Relaxed structures from a DFT study of atomic N adsorbed on Si-terminated MnP-type RhSi(011) (axes b < a < c)

They can include metastable forms and reference structures, such as a clean host or a free molecule. Learned potentials proposed many of the starting structures, and made any amorphous part.

A slab (NRh48Si48), relaxed in rev-vdW-DF2 with the first 48 atoms held:
97
Lattice="13.2151 0 0 -5.5688 11.9845 0 0 0 20" pbc="T T F"
Si 12.645 1.027 6
Si 5.431 1.414 6
Si 7.949 4.023 6
Si 0.735 4.41 6
Si 3.253 7.019 6
Si 9.255 7.406 6
Si -1.443 10.016 6
Si 4.559 10.403 6
Rh 10.353 0.718 6.726
Rh 1.421 2.201 6.726
Rh 5.657 3.714 6.726
Rh 9.94 5.197 6.726
Rh 0.961 6.71 6.726
Rh 5.244 8.194 6.726
Rh -3.735 9.707 6.726
Rh 0.548 11.19 6.726
Rh 3.475 0.243 6.992
Rh 7.711 1.756 6.992
Rh -1.221 3.239 6.992
Rh 3.015 4.752 6.992
Rh 7.298 6.235 6.992
Rh -1.681 7.748 6.992
Rh 2.602 9.231 6.992
Rh 6.838 10.744 6.992
Si 3.701 2.543 7.718
Si 9.702 2.93 7.718
Si -0.995 5.539 7.718
Si 5.006 5.926 7.718
Si 7.524 8.535 7.718
Si 0.31 8.922 7.718
Si 2.828 11.531 7.718
Si -4.386 11.918 7.718
Si 0.161 2.173 8.795
Si 6.162 2.559 8.795
Si 8.68 5.169 8.795
Si 1.466 5.556 8.795
Si 3.984 8.165 8.795
Si -3.23 8.552 8.795
Si -0.712 11.161 8.795
Si 5.289 11.548 8.795
Rh 6.848 0.35 9.521
Rh 11.084 1.863 9.521
Rh 2.152 3.346 9.521
Rh 6.388 4.859 9.521
Rh -2.544 6.343 9.521
Rh 1.692 7.856 9.521
Rh 5.975 9.339 9.521
Rh -3.004 10.852 9.521
Rh 4.232 1.399 9.729
Rh 8.432 2.917 9.736
Rh -0.459 4.394 9.703
Rh 3.744 5.917 9.736
Rh 8.05 7.389 9.729
Rh 7.567 11.909 9.74
Rh -0.952 8.899 9.76
Rh 3.355 10.406 9.752
Si 10.457 4.102 10.375
Si 1.945 1.077 10.463
Si 4.42 3.705 10.487
Si -0.288 6.695 10.513
Si 5.749 7.085 10.475
Si 8.254 9.696 10.483
Si 1.059 10.075 10.491
Si 9.111 0.712 10.557
Si 0.932 3.469 11.621
Si 6.974 3.769 11.645
Si 5.653 0.478 11.674
Si 11.681 0.8 11.67
Si 9.467 6.422 11.677
Si 2.307 6.8 11.672
Si 4.746 9.504 11.683
Si -2.361 9.745 11.685
Rh -1.369 3.172 12.087
Rh 3.332 0.16 12.246
Rh 7.139 6.16 12.232
Rh 9.204 4.108 12.338
Rh 3.011 4.585 12.273
Rh 2.459 9.186 12.29
Rh 6.851 10.579 12.277
Rh 7.729 1.584 12.364
Rh -1.715 7.519 12.358
Rh 0.721 1.156 12.463
Rh 5.008 2.646 12.517
Rh 0.299 5.622 12.512
Rh 4.54 7.174 12.494
Rh 8.845 8.619 12.492
Rh -0.144 10.153 12.514
Rh 4.199 11.698 12.63
Si 2.705 2.337 13.022
Si 5.238 4.962 13.046
Si 6.538 8.339 13.027
Si -4.13 10.932 13.033
Si 0.549 7.935 13.054
Si 1.843 11.345 13.088
Si 9.937 2.041 13.299
Si -2 5.173 13.285
N 10.652 3.553 13.943

A slab (NRh48Si48), relaxed in rev-vdW-DF2 with the first 48 atoms held:
97
Lattice="13.2151 0 0 -5.5688 11.9845 0 0 0 20" pbc="T T F"
Si 12.645 1.027 6
Si 5.431 1.414 6
Si 7.949 4.023 6
Si 0.735 4.41 6
Si 3.253 7.019 6
Si 9.255 7.406 6
Si -1.443 10.016 6
Si 4.559 10.403 6
Rh 10.353 0.718 6.726
Rh 1.421 2.201 6.726
Rh 5.657 3.714 6.726
Rh 9.94 5.197 6.726
Rh 0.961 6.71 6.726
Rh 5.244 8.194 6.726
Rh -3.735 9.707 6.726
Rh 0.548 11.19 6.726
Rh 3.475 0.243 6.992
Rh 7.711 1.756 6.992
Rh -1.221 3.239 6.992
Rh 3.015 4.752 6.992
Rh 7.298 6.235 6.992
Rh -1.681 7.748 6.992
Rh 2.602 9.231 6.992
Rh 6.838 10.744 6.992
Si 3.701 2.543 7.718
Si 9.702 2.93 7.718
Si -0.995 5.539 7.718
Si 5.006 5.926 7.718
Si 7.524 8.535 7.718
Si 0.31 8.922 7.718
Si 2.828 11.531 7.718
Si -4.386 11.918 7.718
Si 0.161 2.173 8.795
Si 6.162 2.559 8.795
Si 8.68 5.169 8.795
Si 1.466 5.556 8.795
Si 3.984 8.165 8.795
Si -3.23 8.552 8.795
Si -0.712 11.161 8.795
Si 5.289 11.548 8.795
Rh 6.848 0.35 9.521
Rh 11.084 1.863 9.521
Rh 2.152 3.346 9.521
Rh 6.388 4.859 9.521
Rh -2.544 6.343 9.521
Rh 1.692 7.856 9.521
Rh 5.975 9.339 9.521
Rh -3.004 10.852 9.521
Rh 4.217 1.397 9.73
Rh 8.441 2.918 9.731
Rh -0.476 4.391 9.73
Rh 3.746 5.912 9.735
Rh -0.948 8.92 9.729
Rh 3.355 10.388 9.731
Rh 7.569 11.915 9.732
Rh 8.056 7.413 9.755
Si 9.12 0.714 10.483
Si 1.935 1.071 10.5
Si 4.433 3.7 10.492
Si 10.445 4.076 10.487
Si -0.255 6.695 10.476
Si 5.748 7.081 10.484
Si 8.243 9.724 10.51
Si 1.069 10.073 10.463
Si 5.627 0.512 11.643
Si 11.707 0.807 11.635
Si 0.935 3.493 11.649
Si 9.444 6.425 11.641
Si 7.019 3.808 11.668
Si 2.327 6.794 11.667
Si 4.742 9.453 11.655
Si -2.382 9.801 11.696
Rh -1.675 7.554 12.223
Rh 3.355 0.208 12.263
Rh 7.721 1.602 12.277
Rh -1.371 3.184 12.264
Rh 3.027 4.583 12.275
Rh 7.146 6.177 12.274
Rh 2.451 9.169 12.261
Rh 6.817 10.57 12.285
Rh 0.718 1.225 12.512
Rh 5.023 2.663 12.535
Rh 9.246 4.175 12.522
Rh 0.329 5.647 12.519
Rh 4.55 7.172 12.515
Rh 8.843 8.564 12.465
Rh -0.134 10.192 12.463
Rh 4.14 11.636 12.497
Si 9.958 1.953 13.045
Si 5.26 4.961 13.049
Si 0.553 7.96 13.009
Si 1.853 11.354 13.038
Si 2.724 2.355 13.089
Si -1.971 5.34 13.063
Si 6.54 8.345 13.077
N -3.148 10.186 13.296
Si -4.522 11.155 13.508

A slab (NRh48Si48), relaxed in rev-vdW-DF2 with the first 48 atoms held:
97
Lattice="13.2151 0 0 -5.5688 11.9845 0 0 0 20" pbc="T T F"
Si 12.645 1.027 6
Si 5.431 1.414 6
Si 7.949 4.023 6
Si 0.735 4.41 6
Si 3.253 7.019 6
Si 9.255 7.406 6
Si -1.443 10.016 6
Si 4.559 10.403 6
Rh 10.353 0.718 6.726
Rh 1.421 2.201 6.726
Rh 5.657 3.714 6.726
Rh 9.94 5.197 6.726
Rh 0.961 6.71 6.726
Rh 5.244 8.194 6.726
Rh -3.735 9.707 6.726
Rh 0.548 11.19 6.726
Rh 3.475 0.243 6.992
Rh 7.711 1.756 6.992
Rh -1.221 3.239 6.992
Rh 3.015 4.752 6.992
Rh 7.298 6.235 6.992
Rh -1.681 7.748 6.992
Rh 2.602 9.231 6.992
Rh 6.838 10.744 6.992
Si 3.701 2.543 7.718
Si 9.702 2.93 7.718
Si -0.995 5.539 7.718
Si 5.006 5.926 7.718
Si 7.524 8.535 7.718
Si 0.31 8.922 7.718
Si 2.828 11.531 7.718
Si -4.386 11.918 7.718
Si 0.161 2.173 8.795
Si 6.162 2.559 8.795
Si 8.68 5.169 8.795
Si 1.466 5.556 8.795
Si 3.984 8.165 8.795
Si -3.23 8.552 8.795
Si -0.712 11.161 8.795
Si 5.289 11.548 8.795
Rh 6.848 0.35 9.521
Rh 11.084 1.863 9.521
Rh 2.152 3.346 9.521
Rh 6.388 4.859 9.521
Rh -2.544 6.343 9.521
Rh 1.692 7.856 9.521
Rh 5.975 9.339 9.521
Rh -3.004 10.852 9.521
Rh 4.222 1.392 9.736
Rh 8.446 2.922 9.748
Rh -0.468 4.395 9.743
Rh 3.748 5.91 9.728
Rh 8.045 7.386 9.729
Rh -0.954 8.912 9.737
Rh 3.345 10.379 9.743
Rh 7.57 11.908 9.735
Si 9.121 0.705 10.482
Si 1.929 1.081 10.488
Si 4.434 3.699 10.476
Si 10.457 4.08 10.484
Si -0.259 6.71 10.486
Si 5.753 7.073 10.476
Si 8.244 9.695 10.477
Si 1.057 10.065 10.502
Si 2.296 6.772 11.616
Si -2.419 9.809 11.615
Si 5.621 0.418 11.665
Si 11.702 0.787 11.664
Si 0.922 3.439 11.661
Si 7.015 3.779 11.67
Si 9.456 6.463 11.662
Si 4.731 9.441 11.66
Rh 3.017 4.567 12.25
Rh 3.315 0.164 12.272
Rh 7.699 1.558 12.273
Rh -1.379 3.152 12.273
Rh 7.142 6.157 12.256
Rh -1.668 7.583 12.301
Rh 2.428 9.105 12.282
Rh 6.832 10.561 12.267
Rh 0.717 1.157 12.512
Rh 5.016 2.623 12.488
Rh 9.247 4.174 12.501
Rh 0.332 5.628 12.474
Rh 4.533 7.146 12.49
Rh 8.837 8.638 12.495
Rh -0.175 10.107 12.52
Rh 4.131 11.614 12.494
Si 9.929 1.939 13.041
Si 5.244 4.934 13.032
Si 6.531 8.326 13.041
Si 2.717 2.339 13.052
Si -1.954 5.322 13.065
Si -4.155 10.933 13.06
Si 1.827 11.295 13.077
Si 0.838 7.755 13.446
N -0.666 8.543 13.786
